Relaxed surfaces of K2WMo2O10 (P212121)

Miller indices refer to the conventional cell with roughly a = 12.9 Å, b = 7.5 Å, c = 8.8 Å. A slab's termination, or an adsorbate's site, needn't be the most stable one. Unless it was free, the lattice is the bulk crystal's, which may come from another functional.

A (101) slab (16 K, 16 Mo, 80 O and 8 W atoms), relaxed in r2SCAN+rVV10+U:
120
Lattice="7.5651 0 0 0 15.6138 0 0 0 29.6348" pbc="T T F"
K 5.55 10.602 7.859
O 5.671 13.562 7.862
O 4.143 5.51 8.089
O 7.292 5.501 8.113
O 5.65 0.65 8.34
O 0.175 8.184 8.471
O 3.701 8.218 8.484
K 1.832 0.946 8.696
K 5.661 3.391 8.928
Mo 5.647 14.729 9.107
O 0.237 11.751 9.173
O 3.478 11.755 9.164
O 1.909 3.602 9.303
Mo 0.015 6.689 9.293
W 3.852 6.691 9.309
O 1.936 6.45 9.629
O 5.718 6.859 9.842
O 3.858 14.583 9.795
O 7.433 14.609 9.83
K 1.935 9.591 10.056
O 5.717 9.738 10.248
O 3.826 1.717 10.4
O 7.454 1.754 10.438
O 5.643 12.887 10.62
Mo 0.008 12.559 10.657
W 3.713 12.586 10.666
Mo 1.935 4.467 10.779
O 0.131 5.176 10.942
O 3.743 5.154 10.895
O 1.858 13.073 10.939
O 3.926 7.787 11.302
O 7.508 7.808 11.314
O 5.637 15.564 11.296
Mo 5.714 8.499 11.418
O 1.856 0.168 11.577
W 7.485 0.423 11.571
Mo 3.786 0.452 11.567
O 0.028 11.306 11.828
O 3.7 11.29 11.831
O 1.939 3.298 12.023
O 1.946 6.214 12.345
O 0.077 14.076 12.422
O 3.652 14.066 12.387
K 5.744 3.369 12.588
O 5.726 6.424 12.627
W 0.094 6.298 12.873
Mo 3.793 6.289 12.898
O 5.696 9.262 12.956
O 4.046 1.228 13.072
O 7.241 1.193 13.112
Mo 1.867 13.921 13.11
K 5.634 11.971 13.635
O 3.772 4.789 13.733
O 0.116 4.809 13.781
O 1.868 12.399 13.866
K 1.98 9.756 14.004
O 0.345 7.506 14.106
O 3.543 7.46 14.13
O 1.892 15.109 14.345
K 1.829 2.399 14.487
K 5.611 0.18 15.148
O 5.674 3.084 15.29
O 4.128 10.686 15.529
O 7.325 10.733 15.505
K 5.763 8.437 15.63
O 5.651 5.794 15.769
O 3.898 13.383 15.854
O 7.555 13.403 15.902
K 1.852 6.222 16
O 3.459 1.386 16.523
Mo 5.649 4.271 16.525
O 0.263 1.351 16.563
O 1.914 8.931 16.679
Mo 0.01 11.904 16.736
W 3.877 11.894 16.761
O 1.943 11.768 17.008
K 1.961 14.824 17.046
O 3.86 4.117 17.213
O 7.434 4.127 17.248
O 5.729 11.979 17.29
O 5.722 14.895 17.612
O 3.81 6.887 17.807
O 7.483 6.902 17.803
Mo 0.003 2.127 18.068
W 3.703 2.156 18.063
O 5.639 2.411 18.058
Mo 1.931 9.694 18.217
O 1.854 2.629 18.338
O 0.144 10.406 18.333
O 3.725 10.385 18.321
O 5.641 5.12 18.696
O 3.913 13.017 18.693
O 7.525 13.039 18.74
Mo 5.717 13.726 18.856
O 1.86 5.306 19.015
Mo 3.791 5.633 18.977
W 7.495 5.607 18.969
O 3.671 0.824 19.197
O 0.043 0.862 19.235
O 1.934 8.454 19.387
K 5.717 8.602 19.578
O 0.076 3.61 19.84
O 3.65 3.584 19.805
O 1.935 11.334 19.793
O 5.719 11.743 20.006
W 0.07 11.501 20.326
Mo 3.797 11.504 20.342
O 5.692 14.591 20.332
Mo 1.864 3.464 20.528
O 4.02 6.442 20.461
O 7.261 6.438 20.47
K 1.879 14.801 20.706
K 5.614 1.633 20.939
O 3.958 10.008 21.164
O 7.483 9.975 21.151
O 1.867 1.929 21.295
O 0.36 12.683 21.546
O 3.509 12.692 21.522
O 1.888 4.63 21.773
K 1.767 7.591 21.776

A (110) slab (16 K, 16 Mo, 80 O and 8 W atoms), relaxed in r2SCAN+rVV10+U with the first 60 atoms held:
120
Lattice="9.0088 0 0 0 14.8278 0 0 0 30.7137" pbc="T T F"
O 7.95 13.998 12.165
O 1.059 6.488 12.327
O 5.553 3.398 12.546
K 1.903 3.526 12.583
O 3.09 10.795 12.613
O 8.157 11.045 12.725
Mo 0.842 11.258 12.874
O 0.781 1.016 12.989
W 8.088 0.651 13.069
O 5.872 0.861 13.132
W 0.92 7.992 13.193
O 3.137 8.147 13.348
O 8.228 8.096 13.552
K 6.034 12.651 13.608
O 1.101 12.703 13.735
O 3.403 5.348 13.769
K 7.479 5.484 13.754
O 5.267 9.989 13.982
O 1.334 9.906 14.159
O 7.675 2.416 14.286
Mo 5.417 2.66 14.344
Mo 3.592 10.073 14.345
O 3.742 2.301 14.444
Mo 3.663 6.795 14.625
O 5.356 7.028 14.741
K 2.601 14.617 14.765
O 1.414 7.247 14.906
O 7.96 14.711 14.859
O 5.607 4.109 15.239
O 3.402 11.553 15.188
O 1.102 4.624 15.475
O 7.907 12.007 15.526
O 5.919 1.486 15.808
O 3.456 8.85 15.854
K 7.106 8.943 15.949
O 0.851 1.704 15.973
Mo 8.167 1.937 16.089
O 8.246 6.431 16.269
Mo 0.913 6.073 16.37
O 3.17 6.316 16.427
Mo 8.096 13.487 16.369
O 5.839 13.654 16.555
O 0.763 13.571 16.731
O 7.908 3.385 16.945
K 2.974 3.249 16.96
O 5.606 10.857 16.979
K 1.53 10.909 17.106
O 3.724 0.637 17.162
O 7.641 0.585 17.366
W 5.425 0.741 17.521
O 1.368 7.871 17.582
W 3.584 8.082 17.644
O 5.285 7.717 17.725
Mo 5.346 12.302 17.84
O 3.653 12.516 17.989
K 6.407 5.207 18.13
O 7.594 12.765 18.101
O 1.049 5.335 18.167
O 5.564 2.245 18.387
O 3.445 9.563 18.549
O 7.174 6.465 7.163
O 8.464 4.379 8.559
O 7.871 1.761 8.733
Mo 7.316 5.819 8.719
K 3.277 2.649 8.917
O 8.903 10.264 9.017
O 1.746 8.287 9.121
O 5.565 5.399 9.232
O 2.929 10.704 9.397
O 8 7.061 9.72
Mo 1.276 9.761 9.831
K 1.545 5.829 9.86
Mo 8.182 2.883 9.97
O 5.673 2.731 10.063
O 0.892 2.803 10.264
O 5.803 14.793 10.39
K 1.25 14.512 10.69
O 7.389 4.443 10.83
O 3.627 4.48 10.775
W 3.575 11.557 10.942
W 5.368 4.676 11.049
O 5.241 11.086 11.02
O 3.57 13.282 10.972
O 1.359 11.635 11.086
Mo 5.388 1.336 11.281
O 3.646 1.364 11.337
O 7.675 1.796 11.539
K 6.582 8.795 11.551
O 0.941 9.167 11.629
O 5.57 6.163 11.926
O 1.065 2.57 18.788
O 5.446 14.394 19.084
O 3.171 6.937 19.175
K 2.077 14.765 19.163
Mo 0.884 7.397 19.433
O 8.15 7.368 19.377
O 5.863 11.925 19.628
W 0.864 4.057 19.664
O 8.074 10.278 19.742
O 0.737 12.474 19.694
W 8.079 12.004 19.772
O 2.885 4.29 19.884
O 8.132 4.253 19.939
K 5.755 9.048 20.024
O 1.299 8.767 20.323
O 5.396 5.929 20.45
Mo 3.678 5.85 20.744
O 1.168 6.002 20.651
K 6.049 2.904 20.854
Mo 5.781 13.799 20.883
O 3.495 1.672 20.994
O 7.434 12.856 21.317
O 1.06 3.333 21.482
O 6.251 0.445 21.593
O 4.399 13.296 21.696
K 7.781 6.084 21.796
Mo 2.812 2.914 21.995
O 3.367 6.971 21.981
O 3.959 4.353 22.155
O 2.67 2.268 23.551

A (100) slab (8 K, 8 Mo, 40 O and 4 W atoms), relaxed in r2SCAN+rVV10+U:
60
Lattice="7.5651 0 0 0 9.0088 0 0 0 28.2449" pbc="T T F"
O 5.636 5.591 7.679
O 3.609 8.016 7.93
O 0.06 8.15 7.947
K 5.728 1.473 7.992
Mo 5.648 5.382 9.354
O 5.676 3.662 9.588
Mo 3.73 8.043 9.618
W 7.519 8.054 9.662
O 5.63 7.607 9.767
O 3.871 5.874 9.915
O 7.416 5.917 9.902
O 4.017 0.717 9.954
O 7.242 0.737 10.067
K 1.841 2.468 10.144
O 1.85 7.964 10.051
O 3.48 3.748 11.782
O 0.246 3.775 11.812
O 5.641 5.59 11.824
O 1.858 5.909 11.866
O 0.068 7.64 11.906
O 3.657 7.619 11.896
K 5.59 1.882 11.968
W 3.721 5.454 12.094
Mo 7.546 5.45 12.126
O 1.887 0.833 12.191
Mo 1.866 8.137 12.404
O 3.705 5.539 13.83
O 0.017 5.569 13.832
K 1.947 3.009 13.979
O 1.865 7.848 14.083
O 5.7 3.344 14.162
K 5.618 7.513 14.265
O 3.86 1.035 14.415
O 7.549 1.065 14.413
Mo 5.699 3.632 15.84
Mo 0.019 0.946 16.119
O 5.679 5.337 16.054
W 3.844 0.949 16.151
O 3.908 3.115 16.349
O 7.497 3.136 16.339
K 1.975 6.386 16.277
O 1.924 1.085 16.421
O 5.708 1.405 16.379
O 7.319 8.28 16.433
O 4.085 8.253 16.463
K 5.724 6.973 18.101
O 5.715 3.46 18.194
O 0.324 5.242 18.178
O 0.149 1.413 18.343
O 3.694 1.37 18.33
O 3.549 5.221 18.291
O 1.935 3.102 18.478
W 0.046 3.55 18.583
Mo 3.835 3.539 18.627
O 1.889 8.166 18.657
Mo 1.918 0.877 18.891
O 3.956 3.512 20.314
O 7.505 3.645 20.298
K 1.837 5.978 20.253
O 1.929 1.086 20.566

A (011) slab (16 K, 16 Mo, 80 O and 8 W atoms), relaxed in r2SCAN+rVV10+U with the first 54 atoms held:
120
Lattice="11.7639 0 0 0 12.7527 0 0 0 25.8524" pbc="T T F"
Mo 6.313 1.473 10.588
Mo 0.46 4.904 10.554
O 9.374 11.788 10.563
O 0.66 3.222 10.718
O 0.624 7.298 10.679
O 6.465 11.831 10.728
O 6.51 3.154 10.757
O 3.603 3.47 10.792
W 9.597 1.174 10.941
O 9.477 2.91 10.869
Mo 3.768 5.173 10.89
O 9.592 7.323 11.193
O 3.658 11.851 11.226
K 7.717 5.326 11.652
K 1.751 1.05 11.752
K 2.115 9.708 11.898
O 8.027 0.941 12.042
O 2.189 5.436 11.991
K 7.924 9.421 11.986
Mo 11.048 7.58 12.064
W 5.125 11.578 12.125
O 10.736 0.902 12.231
O 4.878 5.43 12.174
O 11.173 9.283 12.209
O 5.217 9.843 12.231
O 5.536 0.965 12.279
O 11.476 5.415 12.261
O 7.091 2.907 13.643
O 1.284 3.467 13.621
O 0.964 7.341 13.573
O 7.529 7.278 13.622
O 6.788 11.791 13.591
W 1.375 5.202 13.728
O 1.623 11.806 13.678
Mo 7.217 1.204 13.788
O 10.237 7.317 13.81
K 10.341 3.045 13.866
O 4.312 11.812 13.862
K 4.385 3.331 13.954
K 4.749 7.426 14.1
K 10.547 11.703 14.2
O 2.842 5.475 14.626
O 8.673 0.947 14.659
W 8.667 7.551 14.911
O 8.788 9.286 14.983
Mo 2.733 11.549 14.962
O 0.035 5.455 15.124
O 11.754 9.531 15.095
O 5.84 9.598 15.134
O 2.897 9.846 15.061
O 5.876 0.922 15.173
O 8.89 5.411 15.289
Mo 0.187 7.849 15.265
Mo 6.041 11.28 15.299
O 5.897 4.403 6.731
O 11.726 1.944 6.796
O 5.89 7.219 7.526
O 11.737 11.9 7.609
O 0.534 7.363 7.828
O 6.371 11.788 7.888
K 3.543 3.097 8.027
W 6.211 5.509 8.023
O 3.365 7.364 8.048
Mo 0.287 0.856 8.073
K 9.361 3.216 8.1
O 9.197 11.757 8.087
O 7.876 5.278 8.537
K 9.588 7.376 8.473
O 1.935 1.093 8.569
K 3.574 11.671 8.575
W 1.766 7.571 9.015
Mo 7.601 11.533 9.038
O 10.708 1.143 9.321
O 4.875 5.173 9.252
Mo 4.873 7.89 9.266
O 1.889 9.288 9.297
O 10.693 9.536 9.305
O 4.882 9.579 9.272
O 7.708 9.84 9.313
Mo 10.697 11.227 9.327
O 5.045 1.274 9.443
O 10.937 5.105 9.432
O 1.997 5.424 9.505
O 7.87 0.98 9.562
O 6.303 7.307 10.089
O 0.351 11.763 10.19
O 3.598 7.316 10.531
O 2.902 0.939 15.321
O 6.15 5.387 15.662
O 0.198 0.93 15.763
O 10.395 7.357 16.291
O 4.504 11.8 16.347
O 1.456 7.65 16.409
O 7.328 11.482 16.42
O 7.571 3.16 16.547
O 10.556 3.464 16.539
Mo 7.567 4.85 16.526
O 7.556 7.52 16.531
Mo 1.627 1.514 16.587
O 4.611 2.911 16.556
O 1.618 3.203 16.581
O 1.625 11.55 16.6
W 4.735 1.194 16.838
Mo 10.663 5.156 16.815
K 2.927 5.294 17.277
O 4.566 7.47 17.284
O 10.388 11.654 17.315
K 8.676 1 17.379
O 3.136 0.988 17.804
O 9.067 5.381 17.766
Mo 6.214 7.232 17.779
K 2.957 9.473 17.825
K 8.904 9.592 17.753
W 0.29 11.886 17.83
O 5.966 0.987 18.025
O 0.13 5.412 17.965
O 6.527 5.524 18.243
O 0.611 0.842 18.326
O 6.538 8.321 19.056
O 0.603 10.78 19.122

A (010) slab (16 K, 16 Mo, 80 O and 8 W atoms), relaxed in r2SCAN+rVV10+U:
120
Lattice="9.0088 0 0 0 12.7527 0 0 0 31.345" pbc="T T F"
O 6.271 5.713 7.099
O 5.459 8.679 7.104
O 0.341 5.05 7.195
W 7.866 5.116 8.042
Mo 5.543 7.228 7.967
O 7.313 3.484 8.19
O 3.916 6.758 8.25
O 7.781 7.282 8.176
O 1.169 2.797 9.607
K 2.32 5.265 9.812
O 5.943 7.506 9.824
O 7.996 9.572 9.796
O 8.16 5.462 9.908
O 0.964 7.662 9.884
Mo 8.268 7.892 9.877
O 8.106 1.082 9.998
K 2.84 9.464 10.038
O 2.914 0.86 10.109
Mo 0.787 1.266 10.277
K 6.006 2.941 10.322
O 0.977 11.942 10.262
K 6.537 11.626 10.423
O 3.779 7.329 11.452
O 5.248 0.829 11.605
O 7.691 7.366 11.64
W 5.474 7.594 11.735
Mo 3.554 1.145 11.763
O 3.426 2.868 11.84
O 8.089 3.518 11.826
O 5.916 5.454 11.838
O 5.63 9.328 11.779
Mo 8.203 5.23 11.889
W 0.887 11.482 12.05
O 1.139 1.173 12.055
O 0.869 5.521 12.126
O 0.978 9.743 12.058
O 3.017 11.805 12.092
O 8.213 11.809 12.428
O 5.69 3.254 13.599
Mo 5.412 4.934 13.641
O 5.591 7.295 13.646
O 3.718 5.175 13.675
O 7.656 5.444 13.683
K 1.927 7.436 13.717
K 1.607 3.361 13.826
O 3.37 9.623 13.824
K 7.517 9.66 13.817
O 5.339 11.539 13.771
O 3.456 0.911 13.855
K 7.1 1.035 13.924
Mo 3.647 11.305 13.877
O 1.412 11.806 13.927
O 0.789 5.462 15.323
O 5.914 5.424 15.443
O 7.957 3.452 15.537
O 8.233 11.825 15.527
W 8.1 5.186 15.629
Mo 5.409 7.566 15.603
O 5.586 9.271 15.609
W 3.596 1.19 15.716
O 7.716 7.356 15.666
O 1.082 9.858 15.736
Mo 0.904 11.563 15.742
O 3.212 11.773 15.679
O 3.452 2.924 15.808
O 3.729 7.305 15.818
O 1.41 0.952 15.902
O 5.293 0.914 16.022
K 2.595 5.341 17.421
O 5.917 7.323 17.418
K 6.112 3.015 17.519
O 7.961 5.465 17.49
Mo 8.151 7.824 17.468
K 3.013 9.469 17.528
O 7.875 9.506 17.521
O 0.835 7.59 17.574
K 6.432 11.693 17.628
O 3.152 0.932 17.662
O 8.223 1.202 17.67
Mo 0.908 1.443 17.704
O 1.186 3.122 17.746
O 1.087 11.834 17.699
O 3.709 7.32 18.917
O 5.373 0.855 19.219
O 5.644 5.204 19.29
O 7.522 7.324 19.253
W 5.391 7.647 19.295
O 5.482 9.386 19.287
O 1.412 0.922 19.507
Mo 3.698 1.147 19.456
O 3.584 2.859 19.519
O 7.93 3.509 19.505
Mo 8.058 5.232 19.582
O 1.126 9.801 19.566
W 0.97 11.535 19.61
O 0.743 5.547 19.74
O 3.187 11.763 19.705
O 8.283 11.8 19.893
K 2.033 7.503 20.922
K 1.502 3.435 21.023
Mo 5.292 5.11 21.068
O 5.482 7.187 21.083
O 7.418 5.516 21.236
O 3.602 5.294 21.348
K 7.344 9.665 21.307
O 3.656 0.914 21.437
K 6.824 1.111 21.533
O 3.492 9.558 21.549
Mo 3.763 11.237 21.468
O 5.468 11.467 21.461
O 1.438 11.623 21.521
O 5.673 3.58 21.738
O 8.421 12.371 23.095
O 2.808 2.893 23.155
O 3.277 11.847 23.169
W 3.361 1.26 23.303
Mo 1.039 11.901 23.378
O 1.767 0.664 24.246
O 4.845 1.326 24.15
O 0.955 10.45 24.241

A (211) slab (24 K, 24 Mo, 120 O and 12 W atoms), relaxed in r2SCAN+rVV10+U with the first 86 atoms held:
180
Lattice="11.7639 0 0 -2.034 17.2303 0 0 0 30.3815" pbc="T T F"
O 6.148 8.615 12.068
K 9.25 8.291 12.223
O 9.743 11.041 12.317
O 4.577 10.972 12.371
O 8.365 13.578 12.363
O 5.489 13.429 12.467
O -0.562 13.715 12.585
O 6.754 15.902 12.702
W 9.597 4.825 12.83
Mo 6.313 5.283 12.77
O 2.693 13.102 12.864
O 9.72 16.008 12.949
O 3.806 16.032 13.023
O 0.863 16.265 13.135
K 1.751 4.187 13.348
W 6.24 9.828 13.314
O 1.623 1.414 13.43
O 6.788 1.462 13.356
O 8.027 3.912 13.489
O 4.312 1.296 13.57
O 10.736 3.756 13.602
K 10.547 0.987 13.747
O 5.536 3.77 13.68
Mo 4.149 12.707 13.682
O 9.477 6.158 13.944
O 6.51 6.414 14.026
O 0.66 6.49 14.043
Mo 2.733 0.361 14.207
O 7.707 9.426 14.162
O 3.603 6.624 14.264
Mo 4.007 17.166 14.276
O -0.849 8.76 14.431
O 4.9 9.076 14.517
O 1.991 8.933 14.611
O 0.63 11.436 14.631
O 5.829 11.515 14.638
O 3.338 11.338 14.797
O 4.274 13.869 14.934
K 1.025 14.122 14.862
Mo 7.217 2.932 14.958
K 6.98 14.393 14.99
Mo 0.46 7.846 15.052
K 9.614 11.224 15.085
O 5.316 16.636 15.245
O -1.682 14.269 15.327
O 8.673 2.156 15.43
O 2.475 16.831 15.4
Mo 3.768 7.818 15.482
O -0.434 16.751 15.552
O 5.876 1.792 15.793
W 1.768 10.77 15.769
O 8.523 16.431 15.934
O 3.001 1.703 15.951
O 7.091 4.29 15.995
O 0.164 1.937 16.066
K 7.717 7.42 16.149
Mo 5.052 10.754 16.231
K 10.341 4.242 16.254
O 1.284 4.719 16.356
W -1.774 15.625 16.415
K 4.385 4.396 16.511
O 2.189 7.273 16.473
O 4.878 7.145 16.605
O -0.288 7.076 16.659
O 3.5 9.682 16.651
O 0.624 9.533 16.755
O 6.337 9.819 16.873
O 1.889 12.006 16.989
W 4.732 0.929 17.118
Mo 1.448 1.388 17.058
O 9.592 9.206 17.152
O 4.855 12.112 17.237
O -1.059 12.136 17.311
O 7.762 12.369 17.423
K 8.65 0.292 17.636
W 1.375 5.932 17.602
O -0.111 14.797 17.644
O 6.488 14.749 17.718
O 3.162 0.016 17.777
O 9.177 14.63 17.858
O 3.837 17.09 17.89
Mo -0.716 8.811 17.97
K 3.649 14.322 18.035
O -1.363 17.105 17.968
O 4.612 2.262 18.232
O 1.645 2.518 18.314
O -0.945 12.406 7.684
O -1.628 15.1 7.921
O 7.639 16.466 8.092
O 10.684 2.977 8.45
O 7.596 3.031 8.949
W -0.842 13.623 8.873
Mo 9.033 16.178 9.026
O -0.007 5.841 9.083
O 9.186 5.292 9.223
O 6.358 5.441 9.179
O 0.833 13.661 9.329
K 7.598 0.522 9.377
O 11.672 0.5 9.394
Mo 10.764 4.076 9.715
K 3.831 4.854 9.721
Mo 7.639 4.511 9.817
O 5.454 10.364 9.751
O 8.574 10.476 9.966
O 4.001 12.63 10.169
O 9.861 12.901 10.254
O 6.886 12.83 10.351
O 5.421 15.322 10.384
O -1.104 15.35 10.373
O 8.17 15.348 10.494
O 0.482 3.725 10.586
Mo 0.383 6.625 10.655
O 0.24 8.34 10.657
Mo 5.337 11.728 10.739
K 1.965 1.057 10.819
K 2.699 14.953 10.836
O 5.35 0.967 10.942
O 9.528 3.598 11.06
O 2.006 6.247 11.134
Mo 8.608 11.665 11.163
O 6.406 3.525 11.285
W 6.598 14.675 11.482
O 3.676 3.006 11.618
O 7.893 5.604 11.673
O 10.779 5.919 11.665
O 5.014 5.881 11.823
K 3.56 8.209 11.928
K 0.658 11.451 11.877
Mo 9.912 14.643 11.946
W 5.22 2.291 12.076
O 7.056 11.144 12.167
O 2.885 5.567 18.423
O 8.843 4.781 18.467
Mo 7.633 13.71 18.469
O 10.586 2.628 18.61
Mo -0.847 13.273 18.573
O 0.082 5.191 18.789
O 6.018 4.644 18.889
O 7.617 7.514 18.939
O 0.993 7.662 18.894
O 10.24 7.53 19.145
O -0.555 10.042 19.147
O 7.366 2.316 19.323
K 5.024 7.056 19.3
K 2.049 10.415 19.286
Mo 0.309 16.274 19.269
K 8.162 10.247 19.358
Mo 7.55 4.055 19.451
O 0.47 12.705 19.511
O 9.352 13.006 19.725
O 6.521 12.677 19.751
O 1.814 15.58 19.787
Mo 10.701 3.819 19.873
O -0.947 15.054 20.019
W 8.681 6.897 20.214
O 3.503 12.425 20.241
O 7.778 15.189 20.164
O 2.112 0.356 20.343
K 2.734 3.675 20.319
O 5.078 14.972 20.429
K 6.021 0.265 20.466
Mo 0.197 6.883 20.478
K 11.177 0.615 20.665
O 9.193 3.452 20.758
O 7.61 5.487 20.836
O 10.373 5.803 20.817
O 0.162 3.209 20.917
W 5.132 12.184 20.858
O 1.504 5.968 21.117
O 5.299 10.492 21.169
O 8.564 8.125 21.4
O 0.04 8.239 21.478
W 9.583 14.296 21.481
Mo 6.485 14.854 21.481
K 1.551 13.646 21.693
O 7.949 13.671 22.148
O 9.656 15.848 22.249
O 5.414 13.222 22.321
O -0.981 13.346 22.282
O 6.403 16.236 22.458
